Relaxed structures: Im-3m Ta(110) on Pnma YScO3(001)

6 cells of Ta(110) on 1 of YScO3(001), with [1-1-1] along [100]; the film is strained by +0.2% and −2.2% in the plane and +1.3% along its normal. The learned potential PET-MAD placed the film on the substrate, for up to three pairs of terminations. DFT then relaxed up to 6 Å on each side of the interface, with the rest of the substrate held and the rest of the film rigid, and the same atoms of each slab alone.

The interface (O42Sc14Ta30Y14), relaxed in r2SCAN+rVV10:
100
Lattice="5.7148 0 0 0 7.8883 0 0 0 43.2" pbc="T T F"
O 2.092 0.181 6.932
O 2.09 3.762 6.929
O 0.326 5.915 7.198
Y 3.076 1.974 7.669
Sc 0.224 3.983 7.713
Y 2.609 5.918 7.7
Sc 0.224 7.848 7.718
O 5.346 1.972 7.965
O 4.062 4.486 8.785
O 4.067 7.343 8.788
O 1.082 4.363 9.476
O 1.086 7.458 9.476
O 2.532 1.971 9.744
Y 5.357 5.912 10.254
Sc 2.9 3.961 10.42
Sc 2.902 7.87 10.421
Y 0.382 1.973 10.531
O 3.196 5.916 11.122
O 4.611 0.572 11.46
O 4.612 3.376 11.46
O 1.756 0.532 12.093
O 1.756 3.413 12.093
O 0.326 5.916 12.416
Y 3.221 1.972 13.015
Sc 0 0 13.118
Sc 0 3.944 13.118
Y 2.494 5.916 13.221
O 5.389 1.972 13.82
O 3.959 4.476 14.143
O 3.959 7.357 14.143
O 1.102 4.476 14.801
O 1.102 7.357 14.801
O 2.531 1.972 15.124
Y 5.351 5.916 15.724
Sc 2.857 0 15.826
Sc 2.857 3.944 15.826
Y 0.364 1.972 15.929
O 3.183 5.916 16.529
O 4.613 0.532 16.852
O 4.613 3.413 16.852
O 1.756 0.532 17.51
O 1.756 3.413 17.51
O 0.326 5.916 17.833
Y 3.221 1.972 18.432
Sc 0 0 18.535
Sc 0 3.944 18.535
Y 2.494 5.916 18.637
O 5.389 1.972 19.237
O 3.959 4.476 19.56
O 3.959 7.357 19.56
O 1.102 4.463 20.209
O 1.12 7.356 20.201
O 2.523 1.968 20.548
Y 5.34 5.92 21.103
Sc 2.868 0.03 21.232
Sc 2.85 3.916 21.249
Y 0.344 1.999 21.349
O 3.168 5.911 21.852
O 4.677 0.459 22.202
O 4.614 3.45 22.242
O 1.656 3.389 22.93
O 1.779 0.456 22.997
O 0.31 5.907 23.247
Y 2.482 5.973 23.904
Sc 5.666 7.87 23.91
Sc 5.601 3.988 23.956
Y 3.046 2 24.073
O 5.272 1.968 24.597
O 3.675 4.291 24.709
O 3.898 7.4 24.798
Ta 5.438 1.946 26.621
Ta 3.553 4.463 26.691
Ta 4.261 7.232 26.743
Ta 1.376 7.243 27.023
Ta 0.702 4.59 27.082
Ta 2.542 1.929 27.24
Ta 0.601 0.638 29.31
Ta 3.463 0.59 29.338
Ta 4.432 3.233 29.266
Ta 1.551 3.281 29.35
Ta 2.47 5.891 29.258
Ta 5.33 5.896 29.276
Ta 2.501 1.95 31.646
Ta 5.358 1.95 31.646
Ta 0.596 4.58 31.646
Ta 3.453 4.58 31.646
Ta 1.548 7.209 31.646
Ta 4.405 7.209 31.646
Ta 0.599 0.638 34.031
Ta 3.456 0.638 34.031
Ta 1.551 3.268 34.031
Ta 4.408 3.268 34.031
Ta 2.503 5.897 34.031
Ta 5.361 5.897 34.031
Ta 2.507 1.955 36.27
Ta 5.364 1.955 36.27
Ta 0.602 4.584 36.27
Ta 3.459 4.584 36.27
Ta 1.554 7.214 36.27
Ta 4.412 7.214 36.27

The strained slab of Im-3m Ta(110) alone (Ta30), relaxed in r2SCAN+rVV10:
30
Lattice="5.7148 0 0 0 7.8883 0 0 0 22.4" pbc="T T F"
Ta 2.502 1.922 6.605
Ta 5.359 1.922 6.605
Ta 0.597 4.551 6.605
Ta 3.454 4.552 6.605
Ta 1.549 7.181 6.605
Ta 4.407 7.181 6.605
Ta 0.597 0.607 8.865
Ta 3.454 0.607 8.865
Ta 1.549 3.237 8.865
Ta 4.407 3.237 8.865
Ta 2.502 5.866 8.865
Ta 5.359 5.866 8.865
Ta 2.502 1.921 11.201
Ta 5.359 1.921 11.201
Ta 0.597 4.551 11.201
Ta 3.454 4.551 11.201
Ta 1.549 7.18 11.201
Ta 4.407 7.18 11.201
Ta 0.6 0.609 13.586
Ta 3.457 0.609 13.586
Ta 1.552 3.239 13.586
Ta 4.41 3.239 13.586
Ta 2.505 5.868 13.586
Ta 5.362 5.868 13.586
Ta 2.508 1.926 15.824
Ta 5.365 1.926 15.824
Ta 0.603 4.556 15.824
Ta 3.461 4.556 15.824
Ta 1.556 7.185 15.824
Ta 4.413 7.185 15.824
